Relaxed point defects in Sm2Ge2O7 (Fd-3m)

Each is one defect in a periodic cell, named by the atoms that it adds and removes. Nearby atoms may have rearranged, and its site needn't be the most stable one. Unless it was free, the lattice is the bulk crystal's, which may come from another functional.

F in place of one O atom (FGe16O55Sm16, charge +1), relaxed in r2SCAN+rVV10:
88
Lattice="0 10.0391 0 -10.0391 0 0 0 0 10.0391" pbc="T T T"
Ge -10.035 0.007 0.005
Ge -2.505 7.525 0
O -6.278 3.736 0.735
O -1.249 8.784 0.749
O -8.757 3.24 1.237
F -6.768 1.257 1.257
O -3.79 1.256 1.254
O -0.745 1.254 1.253
O -3.767 4.277 1.256
O -8.786 6.274 1.252
O -5.769 6.274 1.254
O -1.766 6.274 1.253
O -3.768 8.272 1.251
O -8.757 9.309 1.269
O -1.249 3.764 1.757
O -6.279 8.812 1.771
Ge -10.034 2.502 2.499
Sm -7.533 5.013 2.506
Ge -2.504 5.023 2.506
Ge -5.018 7.525 2.514
Sm -0.022 7.506 2.512
Sm -2.508 10.037 2.507
Sm -4.938 2.554 2.554
Ge -7.562 9.93 2.619
O -8.758 1.239 3.239
O -3.766 6.27 3.254
O -6.278 0.737 3.735
O -9.293 3.751 3.749
O -1.249 1.758 3.761
O -6.273 3.76 3.759
O -3.25 3.76 3.758
O -1.254 5.761 3.76
O -6.283 6.787 3.76
O -8.314 8.741 3.806
O -4.274 8.783 3.763
O -1.259 8.783 3.762
O -3.767 1.257 4.275
O -8.782 6.258 4.276
Sm -7.533 2.51 5.013
Ge -2.504 2.508 5.021
Sm -5.03 5.025 5.023
Ge -0.001 5.017 5.015
Ge -7.535 7.507 5.039
Sm -2.513 7.526 5.018
Ge -5.017 10.032 5.022
Sm -0.026 10.034 5.04
O -1.255 3.762 5.759
O -6.282 8.785 5.758
O -8.786 1.254 6.271
O -5.769 1.254 6.273
O -1.766 1.255 6.273
O -3.765 3.256 6.268
O -8.782 4.278 6.257
O -6.773 6.275 6.273
O -3.77 6.275 6.272
O -0.748 6.274 6.272
O -8.782 8.27 6.288
O -3.766 9.292 6.277
O -6.282 3.763 6.786
O -1.256 8.786 6.785
Ge -2.505 0.002 7.523
Ge -5.018 2.517 7.523
Sm -0.022 2.514 7.505
Ge -7.534 5.041 7.506
Sm -2.512 5.02 7.524
Sm -5.025 7.525 7.524
Ge -0.001 7.531 7.53
Sm -7.533 10.038 7.531
O -3.768 1.252 8.27
O -8.782 6.29 8.268
O -8.313 3.807 8.739
O -1.248 0.751 8.782
O -6.279 1.772 8.81
O -4.273 3.766 8.78
O -1.259 3.763 8.781
O -6.282 5.76 8.783
O -1.256 6.786 8.784
O -9.293 8.798 8.795
O -6.272 8.788 8.786
O -3.251 8.789 8.787
O -8.757 1.271 9.308
O -3.765 6.278 9.291
Ge -7.561 2.62 9.928
Sm -2.509 2.511 10.035
Ge -5.018 5.023 10.031
Sm -0.025 5.042 10.032
Sm -7.533 7.534 10.036
Sm -4.941 9.996 9.994

F in place of one O atom (FGe16O55Sm16, charge -1), loosely relaxed in r2SCAN+rVV10:
88
Lattice="0 10.0391 0 -10.0391 0 0 0 0 10.0391" pbc="T T T"
Sm -2.503 2.505 0.017
Sm -0.02 5.041 0.005
Sm -7.529 7.538 0.036
Sm -4.923 9.951 0.014
O -6.315 3.826 0.706
O -1.355 8.82 0.714
F -6.378 1.454 1.071
O -8.957 9.035 1.136
O -3.741 1.249 1.274
O -0.711 1.233 1.289
O -8.727 3.2 1.287
O -3.756 4.27 1.26
O -8.781 6.235 1.262
O -5.747 6.227 1.263
O -1.764 6.263 1.252
O -3.726 8.242 1.263
O -6.189 8.706 1.667
O -1.248 3.771 1.761
Ge -7.637 0.008 2.518
Sm -7.523 5.005 2.511
Ge -2.514 5.029 2.517
Sm -10.036 7.51 2.519
Ge -5.017 7.523 2.495
Sm -2.486 10.033 2.528
Sm -4.923 2.51 2.613
Ge -0.023 2.527 2.563
O -3.771 6.278 3.26
O -8.957 1.384 3.527
O -1.354 1.808 3.741
O -9.322 3.857 3.733
O -6.267 3.759 3.773
O -3.262 3.797 3.792
O -1.29 5.769 3.787
O -6.286 6.797 3.763
O -8.345 8.747 3.815
O -4.279 8.795 3.766
O -1.243 8.776 3.781
O -6.191 0.853 3.856
O -3.728 1.258 4.318
O -8.789 6.273 4.29
Ge -5.018 0.025 5.039
Sm -7.528 2.487 5.023
Ge -2.512 2.523 5.042
Sm -5.048 5.048 5.023
Ge -0.004 5.038 5.021
Ge -7.55 7.541 5.021
Sm -2.526 7.548 5.013
Sm -0.005 10.037 5.051
O -1.249 3.765 5.778
O -6.286 8.797 5.767
O -8.782 1.258 6.331
O -5.75 1.257 6.335
O -1.762 1.271 6.299
O -3.766 3.274 6.286
O -8.795 4.29 6.277
O -6.789 6.292 6.269
O -3.767 6.281 6.28
O -0.759 6.281 6.279
O -8.789 8.273 6.288
O -3.772 9.3 6.284
O -6.27 3.8 6.79
O -1.292 8.773 6.793
Ge -2.515 0.006 7.531
Ge -5.022 2.523 7.536
Sm -0.019 2.52 7.53
Sm -2.515 5.023 7.533
Ge -7.537 5.051 7.509
Sm -5.045 7.536 7.514
Ge -0.004 7.54 7.522
Sm -7.52 0.005 7.561
O -3.755 1.262 8.291
O -8.794 6.285 8.27
O -6.316 1.816 8.736
O -9.325 8.828 8.703
O -1.249 0.761 8.79
O -8.323 3.804 8.758
O -4.27 3.764 8.795
O -1.268 3.77 8.793
O -6.269 5.771 8.76
O -1.25 6.781 8.793
O -6.264 8.785 8.803
O -3.262 8.768 8.763
O -3.766 6.274 9.286
O -8.729 1.237 9.363
Ge -7.533 2.618 9.946
Ge -5.021 5.023 10.036
Ge -2.511 7.518 10.037
Ge -0.024 9.998 10.034

F in place of one O atom (FGe16O55Sm16, charge +1), loosely relaxed in HSE06:
88
Lattice="0 10.0391 0 -10.0391 0 0 0 0 10.0391" pbc="T T T"
Ge -10.036 0.006 0.005
Sm -7.535 7.531 0.001
Ge -2.505 7.526 0
O -6.281 3.739 0.734
O -1.249 8.783 0.757
O -3.783 1.254 1.249
O -8.76 3.244 1.234
O -8.79 6.275 1.25
F -6.762 1.257 1.256
O -0.747 1.254 1.253
O -3.768 4.272 1.255
O -5.773 6.274 1.253
O -1.76 6.275 1.254
O -3.768 8.278 1.252
O -8.759 9.305 1.272
O -1.249 3.764 1.747
O -6.28 8.81 1.77
Ge -10.037 2.502 2.501
Sm -7.536 5.017 2.504
Ge -2.504 5.022 2.505
Ge -5.017 7.523 2.516
Sm -0.024 7.502 2.515
Sm -2.508 10.035 2.508
Sm -4.926 2.558 2.558
Ge -7.563 9.926 2.621
O -8.759 1.235 3.241
O -3.764 6.269 3.26
O -6.28 0.735 3.737
O -9.286 3.749 3.747
O -1.25 1.748 3.762
O -6.272 3.761 3.762
O -3.256 3.758 3.757
O -1.254 5.764 3.758
O -6.283 6.781 3.762
O -8.318 8.741 3.806
O -4.269 8.781 3.764
O -1.259 8.781 3.768
O -3.768 1.256 4.27
O -8.78 6.257 4.272
Sm -7.536 2.505 5.014
Ge -2.504 2.507 5.02
Sm -5.028 5.028 5.025
Ge 0.001 5.017 5.015
Ge -7.535 7.506 5.041
Sm -2.515 7.521 5.022
Ge -5.018 10.03 5.024
Sm -0.026 10.033 5.046
O -1.254 3.761 5.762
O -6.283 8.784 5.765
O -8.79 1.255 6.27
O -5.774 1.255 6.273
O -1.76 1.255 6.273
O -3.764 3.262 6.267
O -8.78 4.273 6.255
O -6.767 6.275 6.273
O -3.771 6.275 6.269
O -0.752 6.273 6.273
O -8.78 8.276 6.291
O -3.764 9.288 6.278
O -6.284 3.764 6.78
O -1.255 8.786 6.781
Sm -7.536 0.002 7.53
Ge -2.505 0.002 7.524
Ge -5.017 2.517 7.521
Sm -0.024 2.516 7.5
Ge -7.535 5.043 7.504
Sm -2.515 5.025 7.519
Sm -5.024 7.524 7.522
Ge 0 7.531 7.529
O -3.768 1.253 8.276
O -8.781 6.292 8.274
O -8.319 3.808 8.738
O -1.249 0.758 8.781
O -6.281 1.773 8.808
O -4.27 3.767 8.779
O -1.259 3.767 8.782
O -6.283 5.766 8.782
O -1.255 6.783 8.784
O -9.287 8.799 8.797
O -6.273 8.787 8.788
O -3.257 8.79 8.788
O -8.759 1.273 9.303
O -3.764 6.279 9.286
Ge -7.564 2.622 9.924
Sm -2.509 2.512 10.033
Ge -5.017 5.026 10.03
Sm -0.026 5.049 10.031
Sm -4.931 9.991 9.988

F in place of one O atom (FGe16O55Sm16, charge -1), relaxed in HSE06:
88
Lattice="0 10.0391 0 -10.0391 0 0 0 0 10.0391" pbc="T T T"
Sm -2.507 2.504 0.017
Sm -7.529 7.541 0.041
Sm -4.916 9.934 0.024
O -6.33 3.838 0.696
O -1.36 8.82 0.716
F -6.368 1.459 1.065
O -8.96 9.01 1.126
O -3.733 1.242 1.28
O -0.717 1.228 1.294
O -8.726 3.202 1.287
O -3.756 4.258 1.26
O -8.779 6.223 1.261
O -5.749 6.219 1.265
O -1.753 6.26 1.251
O -3.723 8.244 1.262
O -6.182 8.69 1.656
O -1.247 3.766 1.756
Ge -7.622 0 2.525
Sm -7.52 4.993 2.505
Ge -2.514 5.026 2.514
Sm -10.029 7.511 2.517
Ge -5.016 7.518 2.495
Sm -2.472 10.034 2.526
Sm -4.914 2.499 2.628
Ge -0.019 2.522 2.567
O -3.772 6.279 3.26
O -8.959 1.394 3.55
O -1.359 1.805 3.741
O -9.32 3.865 3.727
O -6.264 3.757 3.771
O -3.273 3.796 3.792
O -1.295 5.775 3.787
O -6.286 6.784 3.764
O -8.35 8.744 3.817
O -4.267 8.794 3.766
O -1.236 8.775 3.786
O -6.183 0.865 3.87
O -3.724 1.26 4.318
O -8.793 6.276 4.283
Ge -5.017 0.026 5.042
Sm -7.53 2.482 5.02
Ge -2.51 2.524 5.043
Ge -0.004 5.041 5.018
Sm -5.053 5.051 5.024
Ge -7.553 7.542 5.019
Sm -2.529 7.545 5.015
Sm -10.029 0.006 5.052
O -1.25 3.768 5.785
O -6.285 8.797 5.775
O -8.778 1.262 6.339
O -5.749 1.258 6.341
O -1.754 1.272 6.302
O -3.764 3.28 6.29
O -8.796 4.288 6.274
O -6.79 6.297 6.266
O -3.774 6.285 6.279
O -0.766 6.282 6.279
O -8.792 8.28 6.286
O -3.773 9.303 6.283
O -6.269 3.809 6.777
O -1.296 8.774 6.785
Ge -2.515 0.007 7.534
Ge -5.026 2.527 7.538
Sm -0.021 2.522 7.522
Sm -2.521 5.029 7.53
Ge -7.54 5.054 7.507
Sm -5.054 7.537 7.513
Ge -0.004 7.543 7.519
Sm -7.52 0.017 7.568
O -3.756 1.263 8.303
O -8.795 6.288 8.274
O -6.33 1.826 8.723
O -9.322 8.833 8.696
O -1.248 0.765 8.795
O -8.334 3.806 8.755
O -4.266 3.766 8.795
O -1.274 3.769 8.79
O -6.269 5.782 8.752
O -1.251 6.775 8.793
O -6.265 8.789 8.803
O -3.273 8.768 8.764
O -3.764 6.271 9.282
O -8.727 1.236 9.358
Ge -7.537 2.621 9.941
Ge -5.026 5.022 10.035
Sm -0.024 5.041 10.037
Ge -2.51 7.517 10.037
Ge -0.02 9.993 10.038

F in place of one O atom (FGe16O55Sm16, atomic moments summing to 0.9 μB), loosely relaxed in HSE06:
88
Lattice="0 10.0391 0 -10.0391 0 0 0 0 10.0391" pbc="T T T"
Ge -5.013 5.031 0.005
Sm -0.027 5.037 0.005
Sm -7.524 7.539 0
Ge -2.507 7.528 0
O -6.234 3.806 0.784
O -1.245 8.784 0.754
O -3.766 1.261 1.243
O -0.745 1.262 1.245
O -8.861 3.361 1.29
O -3.746 4.284 1.259
O -8.786 6.292 1.251
O -5.761 6.301 1.255
O -1.756 6.286 1.259
O -3.757 8.287 1.255
O -8.744 9.321 1.255
F -6.575 1.127 1.375
O -1.297 3.76 1.77
O -6.292 8.757 1.793
Sm -2.503 0.005 2.503
Ge -0.007 2.527 2.505
Sm -4.931 2.569 2.535
Sm -7.536 5.005 2.496
Ge -2.508 5.026 2.512
Ge -5.019 7.522 2.519
Sm -0.02 7.516 2.514
Ge -7.542 9.93 2.616
O -8.743 1.254 3.225
O -3.763 6.273 3.267
O -6.291 0.715 3.786
O -1.245 1.752 3.762
O -9.299 3.746 3.792
O -6.27 3.757 3.759
O -3.265 3.767 3.772
O -1.253 5.772 3.76
O -6.277 6.772 3.779
O -8.32 8.745 3.802
O -4.265 8.781 3.764
O -1.263 8.783 3.767
O -3.758 1.253 4.26
O -8.786 6.265 4.274
Sm -7.528 2.504 5.01
Ge -2.507 2.508 5.019
Sm -5.037 5.02 5.031
Ge -0.001 5.015 5.021
Ge -7.534 7.506 5.041
Sm -2.515 7.522 5.021
Ge -5.018 10.028 5.023
Sm -0.022 10.034 5.038
O -1.27 3.768 5.766
O -6.276 8.768 5.772
O -5.761 1.253 6.244
O -1.757 1.25 6.262
O -8.786 1.254 6.253
O -3.765 3.258 6.269
O -8.786 4.276 6.258
O -6.773 6.272 6.276
O -3.771 6.272 6.274
O -0.757 6.273 6.274
O -8.786 8.274 6.283
O -3.763 9.28 6.273
O -6.283 3.764 6.774
O -1.254 8.785 6.773
Sm -7.537 0.012 7.54
Ge -5.013 2.501 7.515
Sm -0.023 2.503 7.508
Ge -7.54 5.041 7.507
Sm -2.517 5.015 7.533
Sm -5.035 7.521 7.528
Ge -0.001 7.525 7.532
Ge -2.508 10.035 7.52
O -3.747 1.248 8.264
O -8.786 6.29 8.272
O -6.234 1.724 8.739
O -8.335 3.823 8.724
O -1.297 0.736 8.786
O -4.266 3.764 8.782
O -1.252 3.767 8.78
O -6.283 5.771 8.782
O -1.27 6.779 8.778
O -9.3 8.754 8.8
O -6.271 8.791 8.789
O -3.264 8.774 8.779
O -8.86 1.218 9.186
O -3.765 6.278 9.291
Ge -7.577 2.618 9.927
Ge -0.006 0.002 10.019
Sm -2.499 2.517 10.028
Sm -4.934 10.008 9.977
